Relaxed surfaces of Cd4OS3 (Pmn21)

Miller indices refer to the conventional cell with roughly a = 8.1 Å, b = 7.0 Å, c = 6.6 Å. A slab's termination, or an adsorbate's site, needn't be the most stable one. Unless it was free, the lattice is the bulk crystal's, which may come from another functional.

A (110) slab (16 Cd, 4 O and 12 S atoms), relaxed in r2SCAN+rVV10:
32
Lattice="6.4763 0 0 0 10.5756 0 0 0 23.8466" pbc="T T F"
S 2.539 9.872 7.035
S 5.771 7.468 7.399
Cd 0.213 9.717 7.816
S 2.525 3.157 8.139
Cd 3.437 7.836 8.09
Cd 3.513 0.912 8.714
Cd 0.321 2.54 8.947
O 5.715 0.682 9.024
Cd 0.273 6.686 9.557
O 2.474 6.781 9.733
Cd 3.126 4.671 10.035
S 5.681 4.455 10.132
S 2.401 10.57 10.911
Cd 6.289 10.536 11.081
Cd 3.102 8.135 11.351
S 5.673 8.117 11.432
S 2.435 3.978 12.415
Cd 6.34 3.96 12.495
Cd 3.051 1.56 12.766
S 5.639 1.526 12.936
S 2.443 7.64 13.715
Cd 6.364 7.425 13.812
O 5.712 5.315 14.114
Cd 3.511 5.41 14.29
O 2.477 0.838 14.823
Cd 3.559 9.555 14.899
Cd 0.275 0.608 15.132
S 5.763 8.938 15.707
Cd 0.199 4.259 15.757
Cd 3.451 2.378 16.031
S 2.533 4.627 16.447
S 5.777 2.223 16.811

A (110) slab (16 Cd, 4 O and 12 S atoms), relaxed in r2SCAN+rVV10:
32
Lattice="6.4763 0 0 0 10.5756 0 0 0 24.1068" pbc="T T F"
O 2.505 2.21 7.489
S 5.818 10.237 7.545
Cd 0.485 1.802 7.67
Cd 3.599 0.508 7.962
S 2.522 6.24 8.293
Cd 3.116 3.875 8.692
S 5.669 3.591 8.89
Cd 0.214 5.853 8.947
S 2.462 9.838 9.885
Cd 6.39 9.932 10.023
S 5.646 7.533 10.429
Cd 3.088 7.411 10.451
S 2.451 3.118 11.096
Cd 6.406 2.791 11.24
Cd 3.48 0.848 11.549
O 5.685 0.743 11.609
O 2.447 6.814 12.498
Cd 0.242 6.709 12.557
Cd 3.168 4.766 12.866
S 5.69 4.439 13.011
S 2.408 0.025 13.678
Cd 6.326 0.146 13.655
Cd 3.151 8.2 14.084
S 5.7 8.295 14.222
Cd 3.452 1.704 15.16
S 2.431 3.966 15.216
Cd 6.354 3.682 15.415
S 5.76 1.317 15.814
Cd 0.361 7.049 16.145
Cd 3.723 5.755 16.437
O 5.743 5.347 16.617
S 2.58 7.896 16.561

A (120) slab (32 Cd, 8 O and 24 S atoms), relaxed in r2SCAN+rVV10:
64
Lattice="6.4763 0 0 0 17.4179 0 0 0 26.473" pbc="T T F"
S 2.551 0.327 7.159
O 5.716 15.153 7.571
S 5.789 4.632 7.709
Cd 3.72 15.676 7.733
Cd 0.417 16.835 7.844
S 2.548 7.015 8.084
S 5.779 11.173 8.353
Cd 3.463 4.755 8.509
Cd 0.204 6.681 8.769
Cd 6.348 13.553 8.853
Cd 3.498 11.632 9.04
S 2.431 13.859 8.958
Cd 3.194 1.211 9.448
S 5.734 0.948 9.545
Cd 0.29 3.252 9.548
O 2.494 3.273 9.773
Cd 3.518 7.855 10.234
O 5.719 7.782 10.375
Cd 6.382 9.9 10.438
S 2.438 10.111 10.67
S 5.689 14.641 11.145
Cd 3.145 14.585 11.326
S 2.472 17.052 11.372
Cd 6.398 17.04 11.596
S 5.687 4.113 11.729
Cd 3.133 4.023 11.758
S 2.419 6.433 12.066
Cd 6.338 6.557 12.121
S 5.673 10.971 12.659
Cd 3.143 11.189 12.865
Cd 0.252 13.246 12.954
O 2.455 13.29 12.965
Cd 3.49 0.506 13.519
O 5.693 0.462 13.508
Cd 6.381 2.563 13.608
S 2.435 2.781 13.814
Cd 3.099 7.195 14.352
S 5.658 7.319 14.407
S 2.449 9.639 14.744
Cd 6.371 9.73 14.715
Cd 3.16 14.13 14.877
S 5.71 14.118 15.101
Cd 6.383 16.585 15.147
S 2.451 16.529 15.328
S 5.676 3.641 15.803
Cd 3.144 3.852 16.035
O 2.481 5.971 16.098
Cd 0.279 5.898 16.239
O 5.732 10.479 16.7
Cd 3.528 10.5 16.925
S 2.496 12.804 16.928
Cd 6.433 12.541 17.025
Cd 0.26 2.12 17.433
S 5.669 17.312 17.515
Cd 3.11 0.199 17.62
Cd 3.442 7.071 17.704
Cd 0.225 8.997 17.964
S 2.54 2.58 18.121
S 5.786 6.737 18.389
Cd 3.655 14.336 18.629
Cd 0.482 15.494 18.74
S 2.55 9.12 18.764
O 2.477 16.018 18.902
S 5.789 13.426 19.314

A (010) slab (16 Cd, 4 O and 12 S atoms), relaxed in r2SCAN+rVV10:
32
Lattice="6.4763 0 0 0 7.9904 0 0 0 25.8736" pbc="T T F"
S 5.852 1.968 6.97
S 5.852 6.022 6.97
Cd 3.58 2.195 7.769
Cd 3.58 5.795 7.769
Cd 0.32 3.995 8.078
S 2.487 0 8.405
Cd 6.372 0 8.439
O 2.537 3.995 8.39
S 5.67 3.995 10.431
O 5.676 0 10.581
Cd 3.118 3.995 10.554
Cd 3.487 0 10.748
Cd 6.348 1.834 11.587
Cd 6.348 6.156 11.587
S 2.397 1.984 11.844
S 2.397 6.006 11.844
S 5.635 2.011 14.03
S 5.635 5.98 14.03
Cd 3.109 2.161 14.287
Cd 3.109 5.829 14.287
Cd 0.249 3.995 15.126
Cd 6.356 0 15.32
O 2.438 3.995 15.292
S 2.432 0 15.443
Cd 3.134 3.995 17.434
O 5.775 0 17.483
S 5.725 3.995 17.469
Cd 3.558 0 17.795
Cd 0.342 1.8 18.105
Cd 0.342 6.19 18.105
S 2.614 2.027 18.904
S 2.614 5.963 18.904

A (100) slab (16 Cd, 4 O and 12 S atoms), relaxed in r2SCAN+rVV10 with the first 16 atoms held:
32
Lattice="6.4763 0 0 0 6.928 0 0 0 28.5351" pbc="T T F"
Cd 3.562 1.241 11.185
O 5.757 1.204 11.185
S 2.525 5.859 11.185
Cd 6.471 6.056 11.185
Cd 6.453 2.222 13.011
S 2.506 2.283 13.212
S 5.744 4.645 13.153
Cd 3.215 4.706 13.355
Cd 3.233 0.872 15.18
S 5.763 1.069 15.18
Cd 0.324 5.687 15.18
O 2.519 5.724 15.18
Cd 3.215 4.706 17.006
S 2.506 2.283 17.148
S 5.744 4.645 17.208
Cd 6.453 2.222 17.35
S 5.892 1.358 6.993
O 2.542 5.783 7.402
Cd 3.668 0.59 7.487
Cd 0.509 6.173 7.548
S 2.518 2.207 9.105
Cd 3.213 4.596 9.058
S 5.759 4.693 9.156
Cd 6.444 2.241 9.337
S 2.454 5.894 19.1
O 5.731 1.259 19.196
Cd 3.515 1.267 19.275
Cd 6.372 6.065 19.277
Cd 0.201 2.619 20.624
Cd 3.413 4.353 20.807
S 2.5 2.159 21.394
S 5.763 4.797 21.358

A (120) slab (32 Cd, 8 O and 24 S atoms), relaxed in r2SCAN+rVV10:
64
Lattice="6.4763 0 0 0 17.4179 0 0 0 28.1271" pbc="T T F"
S 5.816 4.611 7.037
S 2.572 7.011 7.463
Cd 3.512 4.778 7.87
Cd 0.237 6.619 8.122
S 5.815 0.853 8.594
Cd 0.299 3.129 8.828
O 2.506 3.298 9.134
Cd 3.545 1.41 9.224
Cd 3.541 8.073 9.534
S 2.549 10.384 9.58
O 5.739 7.745 9.723
S 5.812 14.635 10.123
Cd 0.351 9.544 10.18
S 2.46 16.998 10.6
Cd 6.349 17.027 10.713
Cd 3.51 14.7 10.888
S 5.639 4.059 11.015
Cd 3.066 4.216 11.099
S 2.401 6.61 11.417
Cd 6.3 6.446 11.465
S 5.709 11.004 11.883
Cd 3.15 11.159 11.873
Cd 0.301 13.322 11.986
O 2.501 13.286 12.163
O 5.659 0.427 12.694
Cd 3.459 0.504 12.752
Cd 6.335 2.505 12.912
S 2.39 2.777 13.038
S 5.632 7.428 13.668
Cd 3.073 7.3 13.777
S 2.47 9.776 13.924
Cd 6.397 9.854 13.987
Cd 3.159 13.986 14.14
S 5.708 14.063 14.203
Cd 6.312 16.539 14.35
S 2.393 16.411 14.459
S 5.629 3.644 15.089
Cd 3.097 3.917 15.215
Cd 0.221 5.917 15.375
O 2.42 5.994 15.433
O 5.739 10.553 15.964
Cd 3.539 10.517 16.141
S 2.47 12.835 16.244
Cd 6.388 12.68 16.254
S 5.639 17.229 16.71
Cd 3.062 17.394 16.662
Cd 6.304 2.205 17.028
S 2.4 2.362 17.113
Cd 0.272 9.139 17.239
Cd 3.111 6.812 17.414
S 5.698 6.841 17.527
Cd 3.589 14.296 17.947
S 2.574 9.204 18.004
O 2.501 16.094 18.404
S 5.787 13.455 18.547
Cd 0.303 15.766 18.593
Cd 0.307 5.011 18.903
O 5.744 3.123 18.993
Cd 3.538 3.292 19.299
S 2.577 5.569 19.533
Cd 3.475 17.22 20.005
Cd 0.274 1.643 20.257
S 5.811 16.828 20.664
S 2.577 1.81 21.09

A (010) slab (16 Cd, 4 O and 12 S atoms), relaxed in r2SCAN+rVV10:
32
Lattice="6.4763 0 0 0 7.9904 0 0 0 26.4928" pbc="T T F"
S 5.899 3.995 6.965
O 5.733 0 7.707
Cd 3.656 3.995 7.81
Cd 3.738 0 8.223
Cd 6.424 1.924 8.307
Cd 6.424 6.066 8.307
S 2.45 2.038 8.706
S 2.45 5.952 8.706
S 5.686 2.006 10.837
S 5.686 5.985 10.837
Cd 3.181 2.182 11.172
Cd 3.181 5.808 11.172
Cd 0.249 3.995 11.958
S 2.429 0 12.231
Cd 6.346 0 12.219
O 2.443 3.995 12.159
O 5.681 0 14.334
Cd 3.108 3.995 14.274
S 5.667 3.995 14.261
Cd 3.487 0 14.535
Cd 6.419 1.813 15.321
Cd 6.419 6.177 15.321
S 2.448 1.989 15.656
S 2.448 6.001 15.656
S 5.689 1.957 17.786
S 5.689 6.034 17.786
Cd 3.186 2.071 18.186
Cd 3.186 5.919 18.186
Cd 0.5 3.995 18.27
Cd 0.418 0 18.683
O 2.495 3.995 18.786
S 2.661 0 19.527

A (100) slab (32 Cd, 8 O and 24 S atoms), relaxed in r2SCAN+rVV10:
64
Lattice="6.928 0 0 0 12.9527 0 0 0 30.3015" pbc="T T F"
S 4.976 0.718 6.822
S 4.976 7.194 6.822
Cd 3.054 0.676 8.076
Cd 3.054 7.152 8.076
Cd 6.195 6.349 8.782
Cd 6.195 12.825 8.782
S 5.758 3.888 9.024
S 5.758 10.365 9.024
O 1.355 0.687 9.282
O 1.355 7.164 9.282
Cd 0.858 2.77 9.584
Cd 0.858 9.247 9.584
S 4.734 0.671 10.944
S 4.734 7.147 10.944
Cd 4.808 3.216 11.243
S 2.347 3.908 11.231
Cd 2.304 6.44 11.196
Cd 4.808 9.692 11.243
S 2.347 10.384 11.231
Cd 2.304 12.917 11.196
Cd 5.676 6.124 13.026
Cd 5.676 12.601 13.026
O 5.754 3.931 13.119
O 5.754 10.408 13.119
S 1.052 0.707 13.234
Cd 0.909 3.258 13.237
S 1.052 7.184 13.234
Cd 0.909 9.734 13.237
Cd 4.699 3.24 14.908
Cd 4.699 9.716 14.908
S 4.634 0.706 15.08
S 4.634 7.182 15.08
S 2.294 3.944 15.222
S 2.294 10.421 15.222
Cd 2.229 0.002 15.394
Cd 2.229 6.478 15.394
Cd 6.019 0.019 17.064
S 5.876 3.946 17.068
Cd 6.019 6.496 17.064
S 5.876 10.422 17.068
O 1.174 0.693 17.183
O 1.174 7.169 17.183
Cd 1.252 2.886 17.276
Cd 1.252 9.363 17.276
S 4.581 0.669 19.071
Cd 4.624 3.202 19.106
Cd 2.12 6.454 19.058
S 4.581 7.146 19.071
Cd 4.624 9.678 19.106
Cd 2.12 12.93 19.058
S 2.194 3.909 19.357
S 2.194 10.385 19.357
Cd 6.07 6.008 20.718
Cd 6.07 12.485 20.718
O 5.573 3.925 21.019
O 5.573 10.402 21.019
S 1.17 0.65 21.277
S 1.17 7.126 21.277
Cd 0.733 3.111 21.519
Cd 0.733 9.587 21.519
Cd 3.874 3.914 22.225
Cd 3.874 10.391 22.225
S 1.952 3.956 23.479
S 1.952 10.432 23.479

A (010) slab (24 Cd, 6 O and 18 S atoms), relaxed in r2SCAN+rVV10 with the first 16 atoms held:
48
Lattice="6.4763 0 0 0 7.9904 0 0 0 32.8016" pbc="T T F"
S 5.744 1.968 14.118
S 5.744 6.022 14.118
Cd 3.215 2.17 14.179
Cd 3.215 5.821 14.179
Cd 0.324 3.995 15.16
O 2.519 3.995 15.197
S 2.525 0 15.332
Cd 6.471 0 15.529
Cd 3.233 3.995 17.272
S 5.763 3.995 17.47
Cd 3.562 0 17.642
O 5.757 0 17.605
Cd 6.453 1.826 18.623
Cd 6.453 6.165 18.623
S 2.506 2.027 18.684
S 2.506 5.963 18.684
S 5.949 1.969 6.999
S 5.949 6.022 6.999
Cd 3.656 2.193 7.732
Cd 3.656 5.798 7.732
Cd 0.391 3.995 8.129
S 2.568 0 8.359
O 2.622 3.995 8.357
Cd 6.456 0 8.476
Cd 3.222 3.995 10.511
S 5.77 3.995 10.492
O 5.763 0 10.613
Cd 3.576 0 10.695
Cd 6.407 1.822 11.664
Cd 6.407 6.168 11.664
S 2.474 1.982 11.776
S 2.474 6.009 11.776
S 5.712 2.013 21.025
S 5.712 5.977 21.025
Cd 3.169 2.173 21.137
Cd 3.169 5.817 21.137
Cd 0.337 3.995 22.107
O 2.525 3.995 22.189
S 2.532 0 22.31
Cd 6.46 0 22.291
Cd 3.218 3.995 24.325
O 5.86 0 24.444
S 5.806 3.995 24.443
Cd 3.629 0 24.673
Cd 0.418 1.803 25.069
Cd 0.418 6.188 25.069
S 2.71 2.026 25.803
S 2.71 5.964 25.803

A (110) slab (24 Cd, 6 O and 18 S atoms), relaxed in r2SCAN+rVV10 with the first 22 atoms held:
48
Lattice="6.4763 0 0 0 10.5756 0 0 0 29.0811" pbc="T T F"
S 2.506 10.539 11.05
Cd 3.233 8.128 11.273
S 5.763 8.257 11.422
S 2.525 3.838 12.424
Cd 6.471 3.967 12.573
S 5.744 1.556 12.796
Cd 3.215 1.444 12.974
S 2.506 7.566 13.629
Cd 6.453 7.373 13.715
O 5.757 5.327 14.141
Cd 3.562 5.351 14.169
Cd 0.324 0.707 14.912
O 2.519 0.731 14.94
Cd 3.215 9.261 15.366
S 5.744 9.068 15.452
Cd 6.453 4.615 16.107
S 2.506 4.502 16.285
Cd 3.233 2.091 16.508
S 5.763 2.22 16.657
S 2.525 8.377 17.659
Cd 6.471 8.506 17.808
S 5.744 6.095 18.031
S 2.584 9.892 7.098
S 5.825 7.479 7.393
Cd 0.219 9.754 7.763
Cd 3.478 7.812 8.058
S 2.576 3.149 8.173
Cd 3.522 0.906 8.833
Cd 0.322 2.645 8.941
O 5.763 0.75 8.965
Cd 0.325 6.752 9.58
O 2.533 6.756 9.715
Cd 3.183 4.652 10.07
S 5.745 4.535 10.211
Cd 6.448 0.032 10.964
Cd 3.21 6.027 18.117
S 2.507 1.524 18.87
Cd 6.422 1.406 19.012
O 5.771 9.878 19.366
Cd 3.563 9.882 19.501
Cd 3.56 3.414 20.14
O 2.524 5.308 20.117
Cd 0.284 5.153 20.248
S 5.814 2.909 20.908
Cd 0.24 8.822 21.023
Cd 3.458 6.88 21.318
S 2.587 9.155 21.688
S 5.822 6.742 21.983

A (210) slab (40 Cd, 10 O and 30 S atoms), relaxed in r2SCAN+rVV10 with the first 32 atoms held:
80
Lattice="6.4763 0 0 0 15.9949 0 0 0 29.7627" pbc="T T F"
Cd 3.233 2.751 11.856
Cd 3.215 15.154 11.892
S 5.763 2.922 11.954
S 5.744 7.033 11.985
O 5.757 11.036 12.022
Cd 3.562 11.068 12.04
S 5.744 15 12.036
Cd 3.215 6.985 12.19
Cd 6.453 11.006 14.112
S 2.506 2.99 14.266
Cd 0.324 6.922 14.261
O 2.519 6.955 14.28
S 2.506 10.958 14.317
S 2.525 15.069 14.347
Cd 6.453 2.837 14.41
Cd 6.471 15.24 14.446
Cd 3.233 8.752 15.317
Cd 3.215 5.161 15.353
S 5.763 8.923 15.415
S 5.744 13.034 15.446
O 5.757 1.043 15.483
Cd 3.562 1.075 15.501
S 5.744 5.007 15.497
Cd 3.215 12.986 15.651
Cd 6.453 1.013 17.573
S 2.506 8.992 17.727
Cd 0.324 12.924 17.722
O 2.519 12.956 17.741
S 2.506 0.965 17.778
S 2.525 5.076 17.808
Cd 6.471 5.247 17.907
Cd 6.453 8.838 17.871
S 2.735 6.979 7.071
S 2.744 14.997 7.109
S 2.769 2.999 7.263
O 2.644 10.933 7.609
Cd 0.605 10.904 7.849
Cd 0.435 14.991 7.801
Cd 0.478 3.255 7.962
Cd 0.516 6.77 8.001
Cd 3.267 12.857 8.263
Cd 3.683 5.053 8.391
Cd 3.284 9.043 8.366
S 5.812 1.093 8.524
S 5.802 12.899 8.538
O 5.904 5.016 8.635
S 5.819 8.911 8.554
Cd 3.236 0.947 8.653
Cd 0.361 0.925 10.84
O 2.553 0.951 10.793
Cd 0.048 4.995 10.785
S 2.589 4.965 10.758
S 2.552 13.003 10.769
S 2.555 9.049 10.883
Cd 0.026 9.24 11.004
Cd 0.041 12.827 11.013
Cd 3.279 11.165 18.749
Cd 3.264 14.752 18.759
Cd 3.599 7.072 18.923
S 5.794 14.943 18.88
Cd 3.286 3.002 18.978
S 5.827 3.032 19.005
O 5.791 7.047 18.97
S 5.79 10.989 18.993
O 2.666 2.981 21.127
Cd 6.474 7.05 21.11
S 2.574 6.905 21.239
S 2.564 11.093 21.225
S 2.581 15.081 21.209
Cd 0.445 2.944 21.372
Cd 0.046 14.949 21.397
Cd 0.029 11.135 21.5
Cd 3.755 1.228 21.762
Cd 3.716 4.743 21.801
Cd 3.843 13.089 21.913
Cd 3.673 9.002 21.962
O 5.882 13.059 22.153
S 6.007 4.998 22.5
S 5.973 1.018 22.692
S 5.982 8.995 22.654

A (120) slab (48 Cd, 12 O and 36 S atoms), relaxed in r2SCAN+rVV10 with the first 32 atoms held:
96
Lattice="6.4763 0 0 0 17.4179 0 0 0 32.8294" pbc="T T F"
O 5.757 0.479 13.546
Cd 3.562 0.494 13.58
S 2.506 2.768 13.73
Cd 6.453 2.559 13.754
S 5.744 7.373 14.308
Cd 3.215 7.212 14.445
S 2.525 9.662 14.64
Cd 6.471 9.74 14.82
Cd 3.233 14.099 14.831
S 5.763 14.177 15.012
Cd 6.453 16.627 15.207
S 2.506 16.466 15.343
S 5.744 3.653 15.921
Cd 3.215 3.862 15.897
Cd 0.324 5.928 16.071
O 2.519 5.942 16.105
O 5.757 10.566 16.725
Cd 3.562 10.58 16.759
Cd 6.453 12.646 16.933
S 2.506 12.855 16.908
S 5.744 0.042 17.487
Cd 3.215 17.299 17.623
S 2.525 2.331 17.818
Cd 6.471 2.409 17.999
Cd 3.233 6.768 18.009
S 5.763 6.846 18.19
Cd 6.453 9.295 18.385
S 2.506 9.135 18.521
S 5.744 13.74 19.099
Cd 3.215 13.949 19.075
Cd 0.324 16.014 19.249
O 2.519 16.029 19.283
S 2.629 0.359 7.191
O 5.802 15.174 7.539
S 5.884 4.609 7.738
Cd 3.809 15.705 7.714
Cd 0.494 16.856 7.866
S 2.646 7.008 8.076
S 5.876 11.182 8.349
Cd 3.542 4.74 8.484
Cd 0.293 6.689 8.732
Cd 6.432 13.571 8.817
S 2.516 13.876 8.919
Cd 3.584 11.651 8.986
Cd 3.269 1.206 9.498
S 5.809 0.952 9.576
Cd 0.368 3.256 9.612
O 2.58 3.28 9.775
Cd 3.608 7.84 10.237
O 5.815 7.789 10.342
Cd 6.458 9.914 10.45
S 2.527 10.111 10.599
S 5.77 14.661 11.105
Cd 3.229 14.597 11.29
S 2.542 17.048 11.421
Cd 6.465 17.058 11.638
Cd 3.253 4.067 11.728
S 5.8 4.098 11.81
S 2.543 6.46 12.113
Cd 6.469 6.549 12.057
S 5.78 10.952 12.693
Cd 3.254 11.202 12.764
Cd 0.328 13.243 12.895
O 2.532 13.284 12.915
O 5.77 3.224 19.914
Cd 3.566 3.265 19.934
Cd 0.016 5.306 20.065
S 2.542 5.556 20.136
S 5.781 10.048 20.716
Cd 3.231 9.959 20.772
S 2.562 12.41 21.02
Cd 0.015 12.441 21.102
Cd 3.227 16.868 21.192
S 5.78 16.877 21.409
Cd 6.467 1.911 21.539
S 2.532 1.847 21.725
S 5.765 6.397 22.231
Cd 3.22 6.594 22.38
O 2.577 8.719 22.487
Cd 0.37 8.668 22.592
O 5.818 13.227 23.055
Cd 3.606 13.252 23.218
Cd 0.031 15.301 23.332
S 2.571 15.556 23.253
Cd 0.346 4.857 23.843
S 5.754 2.632 23.91
Cd 3.194 2.937 24.012
Cd 3.531 9.819 24.097
Cd 0.303 11.768 24.345
S 2.638 5.326 24.48
S 5.884 9.5 24.753
Cd 3.733 17.07 24.964
Cd 0.571 0.803 25.115
S 2.645 11.899 25.091
O 2.564 1.334 25.29
S 5.867 16.149 25.638

A (230) slab (72 Cd, 18 O and 54 S atoms), relaxed in r2SCAN+rVV10 with the first 48 atoms held:
144
Lattice="6.4763 0 0 0 27.6877 0 0 0 30.8649" pbc="T T F"
Cd 3.233 3.895 13.188
Cd 6.453 6.449 13.271
S 5.763 3.994 13.359
S 2.506 6.305 13.425
Cd 3.215 11.151 13.423
Cd 0.324 13.223 13.358
O 2.519 13.241 13.391
Cd 6.453 19.995 13.443
S 2.506 20.2 13.395
S 5.744 24.841 13.441
S 5.744 10.946 13.471
Cd 3.562 17.924 13.508
O 5.757 17.905 13.476
S 2.525 27.153 13.508
Cd 3.215 24.697 13.595
Cd 6.471 27.251 13.678
Cd 3.233 14.28 15.187
Cd 6.453 16.834 15.271
Cd 6.453 2.693 15.443
S 2.506 2.898 15.395
S 5.744 7.539 15.441
S 5.763 14.379 15.358
S 2.506 16.69 15.424
Cd 3.215 21.536 15.422
Cd 0.324 23.608 15.358
O 2.519 23.626 15.39
Cd 3.562 0.621 15.507
O 5.757 0.602 15.475
S 2.525 9.85 15.507
S 5.744 21.331 15.47
Cd 3.215 7.395 15.594
Cd 6.471 9.949 15.678
Cd 3.233 24.665 17.187
Cd 6.453 27.219 17.27
Cd 3.215 4.233 17.421
Cd 0.324 6.305 17.357
O 2.519 6.324 17.389
Cd 6.453 13.077 17.442
S 2.506 13.282 17.394
S 5.744 17.924 17.44
S 5.763 24.764 17.357
S 2.506 27.075 17.424
S 5.744 4.028 17.47
Cd 3.562 11.006 17.506
O 5.757 10.987 17.474
S 2.525 20.235 17.506
Cd 3.215 17.78 17.594
Cd 6.471 20.334 17.677
S 5.862 0.184 7.123
S 2.614 17.101 7.15
S 2.592 3.071 7.212
S 5.859 7.197 7.236
S 5.868 21.321 7.21
S 2.632 23.749 7.29
Cd 3.583 0.885 7.639
O 2.54 9.653 7.645
Cd 0.303 2.381 7.739
Cd 3.616 7.876 7.833
Cd 0.499 9.292 7.768
O 5.763 14.574 7.76
Cd 3.751 15.073 7.909
Cd 0.451 16.292 7.873
Cd 3.532 21.544 7.949
Cd 0.28 23.496 7.969
Cd 3.222 10.975 9.177
Cd 0.358 20.216 9.235
S 5.764 10.834 9.332
Cd 6.441 13.257 9.303
S 2.522 13.378 9.326
Cd 3.594 24.841 9.332
S 5.758 3.937 9.433
Cd 3.247 18.16 9.373
O 2.566 20.254 9.407
Cd 6.476 26.846 9.355
S 2.54 27.146 9.411
Cd 3.196 3.891 9.525
S 5.79 17.929 9.469
O 5.801 24.75 9.461
S 2.528 6.347 9.554
Cd 6.442 6.391 9.585
Cd 3.242 21.264 11.253
S 5.79 21.283 11.331
Cd 6.463 23.736 11.313
S 5.788 0.505 11.424
Cd 0.351 2.803 11.413
O 2.546 2.847 11.38
O 5.769 7.469 11.422
S 2.516 9.855 11.384
S 2.538 23.686 11.364
Cd 3.26 0.761 11.457
Cd 3.566 7.561 11.524
Cd 6.467 9.566 11.47
S 5.749 14.462 11.46
S 2.547 16.803 11.46
Cd 3.212 14.327 11.604
Cd 0.003 16.89 11.667
Cd 3.241 7.339 19.198
Cd 6.45 9.902 19.261
Cd 0.328 16.668 19.341
S 5.785 7.426 19.405
S 2.511 9.767 19.405
Cd 3.229 14.663 19.395
O 2.531 16.759 19.443
Cd 0.022 23.468 19.408
S 2.55 23.723 19.441
S 5.776 0.543 19.501
S 2.552 2.946 19.534
S 5.754 14.373 19.481
Cd 3.589 21.425 19.452
O 5.785 21.382 19.484
Cd 3.225 0.493 19.552
Cd 0.004 2.965 19.612
Cd 3.204 17.837 21.279
S 5.766 17.882 21.311
Cd 6.434 20.338 21.34
S 2.552 6.299 21.396
S 2.52 20.292 21.432
O 2.562 27.167 21.404
O 5.804 3.974 21.458
Cd 0.009 6.069 21.492
S 5.761 10.851 21.539
S 2.526 13.395 21.533
S 5.779 24.77 21.454
Cd 3.237 25.07 21.51
Cd 0.356 27.075 21.533
Cd 3.597 4.013 21.63
Cd 3.203 10.971 21.562
Cd 6.46 13.254 21.687
Cd 3.518 0.733 22.895
Cd 0.294 2.685 22.916
Cd 3.69 7.936 22.992
Cd 0.513 9.156 22.956
Cd 0.378 16.353 23.032
O 2.525 9.654 23.105
Cd 3.737 14.937 23.097
Cd 3.541 21.847 23.126
O 5.779 14.575 23.22
Cd 0.345 23.343 23.226
S 5.87 0.48 23.575
S 2.621 17.032 23.629
S 2.63 2.908 23.655
S 5.852 7.128 23.715
S 5.83 21.158 23.653
S 2.624 24.045 23.742
